Relaxed structures: Im-3m Ta(110) on Fm-3m CaO(100)

6 cells of Ta(110) on 4 of CaO(100), with [1-10] along [001]; the film is strained by +2.9% and −3.0% in the plane and +0.6% along its normal. The learned potential PET-MAD placed the film on the substrate, for up to three pairs of terminations. DFT then relaxed up to 6 Å on each side of the interface, with the rest of the substrate held and the rest of the film rigid, and the same atoms of each slab alone.

The interface (Ca32O32Ta30), relaxed in r2SCAN+rVV10:
94
Lattice="3.3892 3.3892 0 -6.7783 6.7783 0 0 0 43.2" pbc="T T F"
O -0.001 3.386 7.249
Ca -1.694 5.081 7.218
Ca 1.696 5.081 7.218
O -3.39 6.775 7.249
O -0.001 6.775 7.249
Ca -5.083 8.47 7.218
Ca -1.694 8.47 7.218
O -3.39 10.165 7.249
O 1.694 1.694 9.594
Ca -3.388 3.388 9.584
Ca 0.001 3.388 9.584
O -1.695 5.084 9.594
O 1.694 5.084 9.594
Ca -6.778 6.777 9.584
Ca -3.389 6.777 9.584
O -1.695 8.473 9.594
O 0 0 11.975
Ca -1.695 1.695 11.975
Ca 1.695 1.695 11.975
O -3.389 3.389 11.975
O 0 3.389 11.975
Ca -5.084 5.084 11.975
Ca -1.695 5.084 11.975
O -3.389 6.778 11.975
Ca 0 0 14.372
O -1.695 1.695 14.372
O 1.695 1.695 14.372
Ca -3.389 3.389 14.372
Ca 0 3.389 14.372
O -5.084 5.084 14.372
O -1.695 5.084 14.372
Ca -3.389 6.778 14.372
O 0 0 16.768
Ca -1.695 1.695 16.768
Ca 1.695 1.695 16.768
O -3.389 3.389 16.768
O 0 3.389 16.768
Ca -5.084 5.084 16.768
Ca -1.695 5.084 16.768
O -3.389 6.778 16.768
Ca 0 0 19.165
O -1.695 1.695 19.165
O 1.695 1.695 19.165
Ca -3.389 3.389 19.165
Ca 0 3.389 19.165
O -5.084 5.084 19.165
O -1.695 5.084 19.165
Ca -3.389 6.778 19.165
O 0.001 0 21.538
Ca 1.696 1.694 21.549
O -3.388 3.389 21.54
Ca -1.693 5.083 21.512
Ca -1.713 1.714 21.564
O 0.032 3.358 21.565
Ca -5.063 5.064 21.563
O -3.419 6.809 21.564
O -1.693 5.084 23.681
Ca -6.776 6.777 23.839
Ca -0.071 3.462 23.968
Ca -3.315 6.706 23.966
O -1.599 1.6 24.124
Ca -3.388 3.389 24.08
O -5.174 5.176 24.122
O -5.081 8.472 24.114
Ta -5.08 8.471 26.244
Ta -1.306 1.308 26.311
Ta -5.465 5.466 26.312
Ta -3.385 3.385 27.042
Ta -0.603 3.994 26.993
Ta -2.777 6.167 26.991
Ta -6.774 6.776 28.824
Ta 0.654 2.737 28.948
Ta -4.034 7.425 28.947
Ta -2.18 2.182 29.078
Ta -4.589 4.591 29.077
Ta -1.69 5.082 29.182
Ta -1.124 1.129 31.366
Ta -3.383 3.388 31.366
Ta -0.559 3.953 31.366
Ta -5.643 5.648 31.366
Ta -2.818 6.213 31.366
Ta -5.078 8.472 31.366
Ta -2.25 2.263 33.734
Ta 0.574 2.828 33.734
Ta -4.509 4.522 33.734
Ta -1.685 5.087 33.734
Ta -6.769 6.782 33.734
Ta -3.945 7.347 33.734
Ta -1.117 1.136 35.96
Ta -3.377 3.395 35.96
Ta -0.553 3.96 35.96
Ta -5.636 5.655 35.96
Ta -2.812 6.22 35.96
Ta -5.072 8.479 35.96

The strained slab of Im-3m Ta(110) alone (Ta30), relaxed in r2SCAN+rVV10:
30
Lattice="3.3892 3.3892 0 -6.7783 6.7783 0 0 0 22.4" pbc="T T F"
Ta -0.561 3.944 6.629
Ta 2.264 4.509 6.629
Ta -2.82 6.204 6.629
Ta 0.004 6.768 6.629
Ta -5.08 8.463 6.629
Ta -2.255 9.028 6.629
Ta 0.57 2.815 8.88
Ta -1.69 5.074 8.88
Ta 1.134 5.639 8.88
Ta -3.949 7.334 8.88
Ta -1.125 7.898 8.88
Ta -3.384 10.158 8.88
Ta -0.559 3.946 11.201
Ta 2.265 4.51 11.201
Ta -2.818 6.205 11.201
Ta 0.006 6.77 11.201
Ta -5.078 8.464 11.201
Ta -2.253 9.029 11.201
Ta -2.25 2.255 13.57
Ta 0.574 2.82 13.57
Ta -4.509 4.515 13.57
Ta -1.685 5.08 13.57
Ta -6.769 6.774 13.57
Ta -3.945 7.339 13.57
Ta -1.117 1.128 15.796
Ta -3.377 3.388 15.796
Ta -0.553 3.952 15.796
Ta -5.636 5.647 15.796
Ta -2.812 6.212 15.796
Ta -5.072 8.471 15.796
